Relaxed structures from a DFT study of interstitial He at the coherent twin boundary on (111) in CdTe (F-43m)

They can include metastable forms and reference structures, such as a clean host or a free molecule. Learned potentials proposed many of the starting structures, and made any amorphous part.

A guest at one site (Cd120HeTe120), relaxed in r2SCAN:
241
Lattice="13.9106 -8.0313 0 0 16.0625 0 0 0 37.8799" pbc="T T T"
Te 6.95 -4.013 2.825
Te 11.593 -4.016 2.829
Te 0 0.001 2.835
Te 4.633 -0.001 2.83
Te 9.272 0.001 2.829
Te 2.315 4.015 2.829
Te 6.958 4.018 2.825
Te 11.591 4.019 2.831
Te -0.001 8.027 2.826
Te 4.637 8.031 2.83
Te 9.275 8.03 2.831
Te 2.318 12.049 2.831
Cd 9.27 -5.352 3.763
Cd 2.316 -1.338 3.787
Cd 6.953 -1.337 3.775
Cd 11.59 -1.339 3.775
Cd -0.001 2.677 3.786
Cd 4.639 2.679 3.763
Cd 9.274 2.677 3.775
Cd 2.319 6.692 3.775
Cd 6.955 6.694 3.776
Cd 11.593 6.694 3.786
Cd -0.001 10.705 3.764
Cd 4.635 10.708 3.776
Te 9.252 -5.341 6.603
Te 2.314 -1.337 6.625
Te 6.951 -1.336 6.615
Te 11.59 -1.343 6.615
Te 0 2.673 6.624
Te 4.659 2.691 6.603
Te 9.278 2.679 6.615
Te 2.319 6.689 6.615
Te 6.959 6.696 6.616
Te 11.597 6.695 6.624
Te 0 10.682 6.604
Te 4.632 10.709 6.615
Cd 11.556 -6.673 7.558
Cd 4.634 -2.675 7.567
Cd 9.269 -2.67 7.57
Cd 6.964 1.339 7.569
Cd 11.588 1.331 7.57
Cd 2.355 1.359 7.556
Cd -0.001 5.351 7.566
Cd 4.641 5.362 7.569
Cd 9.278 5.356 7.567
Cd 2.322 9.362 7.571
Cd 6.948 9.371 7.569
Cd -0.001 13.343 7.559
He 0.001 0.001 8.785
Te 11.564 -6.676 10.416
Te 4.635 -2.677 10.412
Te 9.27 -2.673 10.413
Te 6.961 1.34 10.413
Te 11.591 1.332 10.413
Te 2.349 1.356 10.414
Te 0.001 5.351 10.411
Te 4.642 5.357 10.413
Te 9.277 5.356 10.412
Te 2.32 9.362 10.414
Te 6.95 9.371 10.413
Te 0.001 13.35 10.417
Cd 2.31 -1.332 11.342
Cd 0.001 2.666 11.343
Cd 11.603 6.698 11.343
Cd 9.254 -5.343 11.375
Cd 6.951 -1.337 11.36
Cd 11.593 -1.344 11.36
Cd 4.658 2.688 11.376
Cd 9.278 2.679 11.36
Cd 2.319 6.686 11.361
Cd 6.96 6.694 11.36
Cd 0.001 10.683 11.376
Cd 4.633 10.709 11.361
Te 9.271 -5.352 14.209
Te 2.319 -1.339 14.187
Te 6.955 -1.338 14.199
Te 11.593 -1.34 14.199
Te 0.002 2.674 14.188
Te 4.643 2.679 14.21
Te 9.276 2.677 14.199
Te 2.32 6.691 14.2
Te 6.958 6.693 14.199
Te 11.595 6.693 14.188
Te 0.001 10.702 14.21
Te 4.637 10.708 14.199
Cd 11.598 -4.018 15.143
Cd 0.002 -0.001 15.14
Cd 4.635 -0.003 15.143
Cd 9.275 0 15.144
Cd 2.316 4.013 15.143
Cd 11.593 4.019 15.143
Cd 4.638 8.031 15.145
Cd 9.278 8.029 15.143
Cd 2.32 12.05 15.143
Cd 6.952 -4.013 15.151
Cd 6.962 4.018 15.151
Cd 0.001 8.024 15.151
Te 6.956 -4.015 17.989
Te 11.595 -4.016 17.983
Te 0.001 0 17.981
Te 4.637 -0.001 17.984
Te 9.275 0 17.984
Te 2.319 4.015 17.984
Te 6.958 4.016 17.989
Te 11.594 4.017 17.983
Te 0.001 8.03 17.99
Te 4.638 8.031 17.984
Te 9.277 8.031 17.983
Te 2.32 12.048 17.984
Cd 11.594 -6.693 18.93
Cd 4.637 -2.677 18.934
Cd 9.277 -2.677 18.93
Cd 2.319 1.338 18.93
Cd 6.956 1.337 18.93
Cd 11.593 1.34 18.93
Cd 0.001 5.352 18.934
Cd 4.637 5.354 18.93
Cd 9.277 5.355 18.934
Cd 2.32 9.371 18.93
Cd 6.958 9.369 18.93
Cd 0.001 13.387 18.93
Te 11.594 -6.693 21.77
Te 4.638 -2.677 21.773
Te 9.275 -2.677 21.77
Te 2.319 1.339 21.77
Te 6.956 1.339 21.77
Te 11.593 1.339 21.77
Te 0.001 5.354 21.773
Te 4.637 5.354 21.77
Te 9.275 5.355 21.773
Te 2.32 9.371 21.77
Te 6.957 9.37 21.77
Te 0.001 13.386 21.77
Cd 9.275 -5.354 22.716
Cd 2.319 -1.338 22.718
Cd 6.957 -1.338 22.717
Cd 11.593 -1.338 22.717
Cd 0.001 2.677 22.717
Cd 4.637 2.677 22.716
Cd 9.274 2.677 22.717
Cd 2.32 6.694 22.717
Cd 6.956 6.693 22.717
Cd 11.594 6.694 22.717
Cd 0.001 10.709 22.716
Cd 4.638 10.708 22.717
Te 9.274 -5.354 25.555
Te 2.319 -1.338 25.557
Te 6.956 -1.338 25.556
Te 11.592 -1.338 25.556
Te 0 2.678 25.557
Te 4.637 2.678 25.556
Te 9.274 2.678 25.556
Te 2.319 6.694 25.556
Te 6.956 6.694 25.556
Te 11.593 6.694 25.557
Te 0 10.709 25.556
Te 4.637 10.709 25.556
Cd 6.956 -4.015 26.507
Cd 11.592 -4.015 26.507
Cd 0 0.001 26.507
Cd 4.637 0.001 26.507
Cd 9.274 0.001 26.507
Cd 2.319 4.016 26.507
Cd 6.955 4.016 26.507
Cd 11.592 4.016 26.507
Cd 0 8.032 26.507
Cd 4.637 8.032 26.507
Cd 9.274 8.032 26.507
Cd 2.319 12.047 26.507
Te 6.955 -4.015 29.351
Te 11.592 -4.015 29.351
Te 0 0.001 29.352
Te 4.637 0.001 29.352
Te 9.274 0.001 29.352
Te 2.318 4.016 29.352
Te 6.955 4.016 29.352
Te 11.592 4.016 29.352
Te 0 8.032 29.352
Te 4.637 8.032 29.352
Te 9.274 8.032 29.352
Te 2.318 12.048 29.352
Cd 9.274 -5.354 30.299
Cd 2.318 -1.338 30.298
Cd 6.955 -1.338 30.298
Cd 11.592 -1.338 30.298
Cd 0 2.678 30.298
Cd 4.637 2.678 30.299
Cd 9.273 2.678 30.298
Cd 2.318 6.694 30.298
Cd 6.955 6.693 30.298
Cd 11.592 6.693 30.298
Cd 0 10.709 30.299
Cd 4.637 10.709 30.298
Te 9.273 -5.354 33.138
Te 2.317 -1.338 33.137
Te 6.955 -1.338 33.137
Te 11.592 -1.338 33.137
Te -0.001 2.677 33.137
Te 4.636 2.677 33.138
Te 9.273 2.677 33.137
Te 2.318 6.694 33.137
Te 6.954 6.693 33.137
Te 11.592 6.693 33.137
Te -0.001 10.709 33.138
Te 4.637 10.708 33.137
Cd 11.592 -6.693 34.085
Cd 4.636 -2.677 34.082
Cd 9.274 -2.677 34.083
Cd 2.317 1.339 34.084
Cd 6.954 1.339 34.083
Cd 11.591 1.339 34.084
Cd -0.001 5.354 34.081
Cd 4.636 5.354 34.083
Cd 9.274 5.355 34.082
Cd 2.318 9.371 34.084
Cd 6.955 9.37 34.084
Cd 0 13.386 34.085
Te 11.592 -6.693 36.924
Te 4.635 -2.677 36.922
Te 9.273 -2.677 36.923
Te 2.316 1.338 36.924
Te 6.953 1.338 36.923
Te 11.591 1.339 36.924
Te -0.001 5.353 36.921
Te 4.635 5.354 36.923
Te 9.274 5.355 36.922
Te 2.318 9.371 36.924
Te 6.955 9.369 36.924
Te -0.001 13.386 36.925
Cd 6.953 -4.015 37.866
Cd 11.592 -4.016 37.869
Cd -0.001 0 37.875
Cd 4.634 -0.001 37.87
Cd 9.272 0 37.869
Cd 2.316 4.015 37.869
Cd 6.955 4.016 37.865
Cd 11.591 4.016 37.871
Cd -0.001 8.03 37.866
Cd 4.636 8.031 37.869
Cd 9.274 8.031 37.871
Cd 2.317 12.048 37.871

A guest at one site (Cd120HeTe120), relaxed in r2SCAN:
241
Lattice="13.9106 -8.0313 0 0 16.0625 0 0 0 37.8799" pbc="T T T"
Te 6.955 -4.007 2.83
Te 11.587 -4.007 2.826
Te 0.003 0.005 2.829
Te 4.637 0.006 2.833
Te 9.272 0.005 2.829
Te 2.321 4.02 2.83
Te 6.953 4.02 2.83
Te 11.597 4.025 2.826
Te 0 8.037 2.829
Te 4.637 8.031 2.826
Te 9.274 8.037 2.829
Te 2.319 12.056 2.83
Cd 9.272 -5.349 3.775
Cd 13.907 -5.346 3.761
Cd 2.32 -1.332 3.786
Cd 6.954 -1.332 3.787
Cd 11.592 -1.33 3.775
Cd 4.637 2.681 3.786
Cd 9.278 2.685 3.761
Cd 2.317 6.697 3.776
Cd 6.957 6.697 3.776
Cd 11.593 6.701 3.775
Cd 0.002 10.714 3.775
Cd 4.637 10.71 3.762
Te 9.269 -5.344 6.615
Te 13.887 -5.333 6.602
Te 2.325 -1.327 6.624
Te 6.95 -1.327 6.624
Te 11.588 -1.327 6.615
Te 4.637 2.678 6.624
Te 9.298 2.699 6.602
Te 2.317 6.695 6.615
Te 6.957 6.695 6.615
Te 11.597 6.704 6.615
Te 0.006 10.718 6.615
Te 4.637 10.689 6.602
Cd 11.583 -6.684 7.57
Cd 9.269 -2.666 7.565
Cd 13.905 -2.662 7.569
Cd 11.602 1.347 7.57
Cd 2.28 1.369 7.558
Cd 6.994 1.369 7.558
Cd 4.637 5.356 7.565
Cd 9.28 5.37 7.569
Cd 2.315 9.369 7.569
Cd 6.96 9.369 7.569
Cd 4.637 13.349 7.558
Cd 0.006 13.396 7.565
He 4.637 0.008 8.784
Te 11.586 -6.682 10.413
Te 9.271 -2.668 10.41
Te 13.905 -2.664 10.413
Te 11.599 1.349 10.413
Te 2.288 1.365 10.416
Te 6.986 1.365 10.416
Te 4.637 5.358 10.41
Te 9.28 5.367 10.413
Te 2.318 9.37 10.413
Te 6.956 9.37 10.413
Te 0.003 13.395 10.41
Te 4.637 13.359 10.416
Cd 2.328 -1.325 11.343
Cd 6.946 -1.325 11.343
Cd 4.637 2.674 11.343
Cd 9.268 -5.343 11.36
Cd 13.89 -5.333 11.376
Cd 11.586 -1.327 11.36
Cd 9.295 2.698 11.376
Cd 2.319 6.694 11.36
Cd 6.955 6.694 11.36
Cd 11.599 6.704 11.36
Cd 0.006 10.719 11.36
Cd 4.637 10.693 11.376
Te 9.272 -5.347 14.199
Te 13.906 -5.346 14.21
Te 2.321 -1.331 14.187
Te 6.953 -1.331 14.187
Te 11.591 -1.332 14.199
Te 4.637 2.681 14.188
Te 9.279 2.686 14.21
Te 2.318 6.697 14.199
Te 6.956 6.697 14.199
Te 11.594 6.7 14.199
Te 0.002 10.715 14.199
Te 4.637 10.709 14.21
Cd 6.955 -4.005 15.143
Cd 0.004 0.003 15.143
Cd 4.637 0.006 15.141
Cd 9.27 0.003 15.143
Cd 2.323 4.019 15.143
Cd 6.951 4.019 15.143
Cd 0 8.037 15.144
Cd 9.274 8.037 15.144
Cd 2.319 12.057 15.143
Cd 11.587 -4.007 15.151
Cd 11.598 4.025 15.151
Cd 4.637 8.031 15.15
Te 6.955 -4.009 17.983
Te 11.591 -4.009 17.989
Te 0.001 0.005 17.983
Te 4.637 0.005 17.981
Te 9.273 0.005 17.983
Te 2.32 4.02 17.983
Te 6.954 4.02 17.983
Te 11.594 4.022 17.989
Te 0 8.037 17.984
Te 4.637 8.035 17.989
Te 9.274 8.037 17.984
Te 2.318 12.054 17.983
Cd 11.593 -6.688 18.93
Cd 4.637 -2.671 18.93
Cd 9.272 -2.671 18.934
Cd 2.319 1.343 18.93
Cd 6.955 1.343 18.93
Cd 11.591 1.343 18.93
Cd 0.001 5.359 18.93
Cd 4.637 5.358 18.933
Cd 9.272 5.359 18.93
Cd 2.318 9.376 18.93
Cd 6.956 9.376 18.93
Cd 0.002 13.392 18.934
Te 11.592 -6.688 21.77
Te 4.637 -2.672 21.77
Te 9.273 -2.672 21.773
Te 2.319 1.344 21.77
Te 6.955 1.344 21.77
Te 11.592 1.343 21.77
Te 0 5.359 21.77
Te 4.637 5.359 21.772
Te 9.273 5.359 21.77
Te 2.318 9.375 21.77
Te 6.955 9.375 21.77
Te 0 13.391 21.773
Cd 9.274 -5.35 22.716
Cd 2.319 -1.333 22.717
Cd 6.954 -1.333 22.717
Cd 11.593 -1.334 22.716
Cd 0 2.682 22.716
Cd 4.637 2.682 22.717
Cd 9.273 2.682 22.716
Cd 2.318 6.698 22.716
Cd 6.955 6.698 22.716
Cd 11.591 6.698 22.716
Cd -0.001 10.713 22.716
Cd 4.637 10.714 22.716
Te 9.274 -5.349 25.556
Te 2.318 -1.333 25.557
Te 6.955 -1.333 25.556
Te 11.592 -1.334 25.556
Te 0 2.682 25.556
Te 4.637 2.682 25.556
Te 9.273 2.682 25.556
Te 2.318 6.698 25.556
Te 6.955 6.698 25.556
Te 11.592 6.698 25.556
Te 0 10.713 25.556
Te 4.637 10.713 25.555
Cd 6.955 -4.011 26.506
Cd 11.592 -4.011 26.506
Cd -0.001 0.005 26.506
Cd 4.637 0.005 26.507
Cd 9.274 0.005 26.506
Cd 2.318 4.021 26.506
Cd 6.955 4.021 26.506
Cd 11.592 4.02 26.507
Cd 0 8.036 26.507
Cd 4.636 8.036 26.506
Cd 9.273 8.036 26.507
Cd 2.318 12.052 26.506
Te 6.955 -4.011 29.351
Te 11.592 -4.011 29.351
Te 0 0.005 29.351
Te 4.637 0.005 29.351
Te 9.274 0.005 29.351
Te 2.318 4.021 29.351
Te 6.955 4.021 29.351
Te 11.592 4.021 29.351
Te 0 8.036 29.351
Te 4.637 8.037 29.351
Te 9.273 8.036 29.351
Te 2.318 12.052 29.351
Cd 9.274 -5.349 30.298
Cd 2.318 -1.333 30.298
Cd 6.955 -1.333 30.298
Cd 11.592 -1.333 30.298
Cd 0 2.682 30.298
Cd 4.637 2.682 30.298
Cd 9.273 2.682 30.298
Cd 2.318 6.698 30.298
Cd 6.955 6.698 30.298
Cd 11.592 6.698 30.298
Cd 0 10.713 30.298
Cd 4.637 10.714 30.298
Te 9.274 -5.349 33.137
Te 2.319 -1.333 33.137
Te 6.955 -1.333 33.137
Te 11.592 -1.333 33.137
Te 0 2.682 33.138
Te 4.637 2.682 33.137
Te 9.273 2.682 33.138
Te 2.318 6.699 33.137
Te 6.955 6.699 33.137
Te 11.591 6.698 33.137
Te -0.001 10.714 33.137
Te 4.637 10.714 33.138
Cd 11.592 -6.687 34.084
Cd 4.637 -2.671 34.084
Cd 9.273 -2.671 34.081
Cd 2.319 1.344 34.084
Cd 6.955 1.344 34.084
Cd 11.592 1.344 34.084
Cd 0 5.36 34.084
Cd 4.637 5.359 34.081
Cd 9.273 5.36 34.084
Cd 2.318 9.376 34.084
Cd 6.955 9.376 34.084
Cd 0 13.391 34.081
Te 11.593 -6.687 36.923
Te 4.637 -2.671 36.924
Te 9.273 -2.671 36.921
Te 2.319 1.344 36.924
Te 6.954 1.344 36.924
Te 11.591 1.344 36.923
Te 0.001 5.359 36.923
Te 4.637 5.359 36.921
Te 9.273 5.359 36.923
Te 2.318 9.376 36.924
Te 6.955 9.376 36.924
Te 0.001 13.392 36.921
Cd 6.955 -4.009 37.87
Cd 11.591 -4.009 37.866
Cd 0.001 0.005 37.87
Cd 4.637 0.006 37.874
Cd 9.273 0.005 37.869
Cd 2.319 4.021 37.87
Cd 6.954 4.021 37.87
Cd 11.594 4.022 37.866
Cd 0 8.037 37.868
Cd 4.637 8.035 37.866
Cd 9.274 8.037 37.868
Cd 2.318 12.054 37.87

A guest at one site (Cd120HeTe120), relaxed in r2SCAN:
241
Lattice="13.9106 -8.0313 0 0 16.0625 0 0 0 37.8799" pbc="T T T"
He 2.319 1.339 1.881
Te 11.599 -4.019 2.829
Te 9.29 -0.004 2.827
Te 13.908 0.016 2.827
Te 6.951 4.013 2.829
Te 11.582 4.005 2.827
Te 4.642 8.047 2.827
Te 9.26 8.027 2.827
Te 6.968 12.036 2.827
Te 2.32 12.054 2.829
Te 4.691 -0.03 2.85
Te 2.32 4.077 2.85
Te 13.859 8.001 2.85
Cd 9.285 -5.362 3.778
Cd 7.002 -1.365 3.796
Cd 2.32 -1.327 3.77
Cd 11.605 -1.343 3.778
Cd 0.011 2.671 3.769
Cd 4.628 2.671 3.77
Cd 9.265 2.669 3.778
Cd 2.32 6.746 3.795
Cd 6.945 6.688 3.778
Cd 11.547 6.667 3.796
Cd -0.001 10.721 3.778
Cd 4.64 10.721 3.777
Te 9.276 -5.355 6.617
Te 2.319 -1.336 6.613
Te 6.964 -1.342 6.63
Te 11.595 -1.338 6.617
Te 0.002 2.677 6.613
Te 4.636 2.677 6.613
Te 9.273 2.676 6.617
Te 2.319 6.702 6.629
Te 6.954 6.693 6.617
Te 11.585 6.689 6.63
Te 0 10.711 6.617
Te 4.638 10.711 6.617
Cd 11.595 -6.691 7.567
Cd 4.636 -2.675 7.567
Cd 9.283 -2.681 7.575
Cd 2.319 1.339 7.569
Cd 6.954 1.34 7.567
Cd 11.593 1.339 7.567
Cd 0.002 5.353 7.567
Cd 4.637 5.353 7.567
Cd 9.267 5.35 7.575
Cd 2.319 9.38 7.575
Cd 6.956 9.371 7.567
Cd 0.002 13.388 7.567
Te 11.593 -6.692 10.412
Te 4.636 -2.675 10.412
Te 9.276 -2.677 10.418
Te 2.318 1.34 10.413
Te 6.954 1.339 10.412
Te 11.592 1.34 10.412
Te 0 5.355 10.412
Te 4.636 5.355 10.412
Te 9.271 5.354 10.418
Te 2.318 9.374 10.418
Te 6.955 9.371 10.412
Te 0 13.388 10.412
Cd 9.274 -5.356 11.361
Cd 2.318 -1.337 11.36
Cd 6.955 -1.338 11.358
Cd 11.594 -1.337 11.361
Cd 0 2.678 11.36
Cd 4.636 2.678 11.36
Cd 9.272 2.676 11.361
Cd 13.908 2.68 11.361
Cd 2.318 6.694 11.358
Cd 6.952 6.695 11.361
Cd 11.591 6.694 11.358
Cd 4.638 10.711 11.361
Te 9.273 -5.354 14.199
Te 2.318 -1.337 14.198
Te 6.955 -1.337 14.197
Te 11.592 -1.337 14.199
Te -0.001 2.678 14.198
Te 4.636 2.678 14.198
Te 9.273 2.678 14.199
Te 2.318 6.694 14.197
Te 6.954 6.694 14.199
Te 11.591 6.694 14.197
Te -0.001 10.71 14.199
Te 4.637 10.71 14.199
Cd 6.955 -4.014 15.144
Cd 11.591 -4.014 15.144
Cd -0.001 0.001 15.144
Cd 4.636 0.001 15.144
Cd 9.273 0 15.144
Cd 2.318 4.017 15.144
Cd 6.954 4.017 15.144
Cd 11.591 4.017 15.144
Cd 0 8.033 15.144
Cd 4.635 8.033 15.144
Cd 9.273 8.032 15.144
Cd 2.318 12.048 15.144
Te 6.955 -4.014 17.984
Te 11.592 -4.015 17.983
Te -0.001 0.001 17.983
Te 4.636 0.001 17.983
Te 9.273 0.001 17.983
Te 2.318 4.017 17.983
Te 6.954 4.017 17.983
Te 11.591 4.017 17.983
Te 0 8.032 17.983
Te 4.636 8.032 17.983
Te 9.273 8.032 17.983
Te 2.318 12.048 17.983
Cd 11.591 -6.692 18.929
Cd 4.636 -2.676 18.929
Cd 9.273 -2.676 18.929
Cd 2.318 1.34 18.929
Cd 6.954 1.34 18.929
Cd 11.591 1.34 18.928
Cd -0.001 5.355 18.929
Cd 4.636 5.355 18.929
Cd 9.273 5.355 18.929
Cd 2.318 9.371 18.929
Cd 6.955 9.371 18.928
Cd -0.001 13.387 18.929
Te 11.592 -6.692 21.769
Te 4.637 -2.676 21.769
Te 9.274 -2.677 21.769
Te 2.318 1.339 21.768
Te 6.955 1.339 21.769
Te 11.592 1.339 21.767
Te 0 5.355 21.769
Te 4.636 5.355 21.769
Te 9.273 5.355 21.769
Te 2.318 9.371 21.769
Te 6.955 9.371 21.767
Te -0.001 13.386 21.769
Cd 9.273 -5.354 22.714
Cd 2.318 -1.338 22.714
Cd 6.955 -1.338 22.714
Cd 11.592 -1.337 22.714
Cd 0 2.678 22.714
Cd 4.636 2.678 22.714
Cd 9.274 2.677 22.714
Cd 2.318 6.694 22.714
Cd 6.955 6.694 22.714
Cd 11.591 6.693 22.714
Cd -0.001 10.709 22.714
Cd 4.637 10.709 22.714
Te 9.273 -5.354 25.553
Te 2.318 -1.339 25.553
Te 6.956 -1.339 25.553
Te 11.592 -1.337 25.553
Te 0 2.678 25.553
Te 4.637 2.678 25.553
Te 9.275 2.677 25.553
Te 2.318 6.694 25.553
Te 6.955 6.694 25.553
Te 11.591 6.693 25.553
Te -0.001 10.708 25.553
Te 4.638 10.708 25.553
Cd 6.955 -4.015 26.505
Cd 11.591 -4.014 26.5
Cd -0.001 0 26.502
Cd 4.637 0 26.502
Cd 9.274 0 26.505
Cd 2.318 4.017 26.502
Cd 6.957 4.017 26.5
Cd 11.592 4.016 26.505
Cd 0 8.032 26.505
Cd 4.637 8.032 26.505
Cd 9.274 8.032 26.505
Cd 2.318 12.046 26.5
Te 6.955 -4.015 29.35
Te 11.588 -4.013 29.344
Te 0 0 29.346
Te 4.638 0 29.346
Te 9.274 0 29.35
Te 2.319 4.016 29.346
Te 6.961 4.018 29.344
Te 11.593 4.016 29.35
Te 0 8.031 29.35
Te 4.638 8.031 29.35
Te 9.275 8.032 29.35
Te 2.319 12.042 29.344
Cd 9.274 -5.354 30.297
Cd 13.907 -5.351 30.284
Cd 6.955 -1.338 30.296
Cd 11.593 -1.338 30.297
Cd 4.642 2.68 30.284
Cd 9.275 2.677 30.297
Cd 2.319 6.692 30.296
Cd 6.956 6.693 30.297
Cd 11.593 6.693 30.296
Cd 0 10.708 30.297
Cd 4.638 10.708 30.297
Cd 2.319 14.719 30.284
Te 9.275 -5.355 33.136
Te 13.903 -5.349 33.122
Te 6.956 -1.339 33.135
Te 11.593 -1.339 33.136
Te 4.647 2.682 33.122
Te 9.274 2.677 33.136
Te 2.319 6.693 33.135
Te 6.956 6.693 33.135
Te 11.593 6.693 33.135
Te 0.001 10.709 33.136
Te 4.638 10.709 33.136
Te 2.319 14.714 33.122
Cd 2.319 1.339 34.023
Cd 11.593 -6.694 34.084
Cd 4.639 -2.677 34.084
Cd 9.275 -2.677 34.081
Cd 6.956 1.338 34.084
Cd 11.593 1.339 34.081
Cd 0.002 5.355 34.084
Cd 4.637 5.355 34.083
Cd 9.275 5.354 34.081
Cd 2.319 9.37 34.081
Cd 6.956 9.37 34.081
Cd 0 13.386 34.084
Te 11.596 -6.693 36.923
Te 4.637 -2.675 36.923
Te 9.275 -2.677 36.921
Te 2.32 1.339 36.856
Te 6.954 1.338 36.923
Te 11.593 1.339 36.921
Te 0.003 5.352 36.923
Te 4.636 5.352 36.923
Te 9.275 5.354 36.921
Te 2.32 9.37 36.921
Te 6.957 9.37 36.921
Te 0.002 13.388 36.923
Cd 6.956 -4.015 37.866
Cd 11.593 -4.015 37.869
Cd 0.01 0.005 37.875
Cd 4.63 0.005 37.875
Cd 9.274 0 37.866
Cd 2.32 4.006 37.875
Cd 6.957 4.016 37.869
Cd 11.594 4.017 37.866
Cd 0.002 8.03 37.866
Cd 4.638 8.03 37.866
Cd 9.276 8.032 37.866
Cd 2.32 12.046 37.869
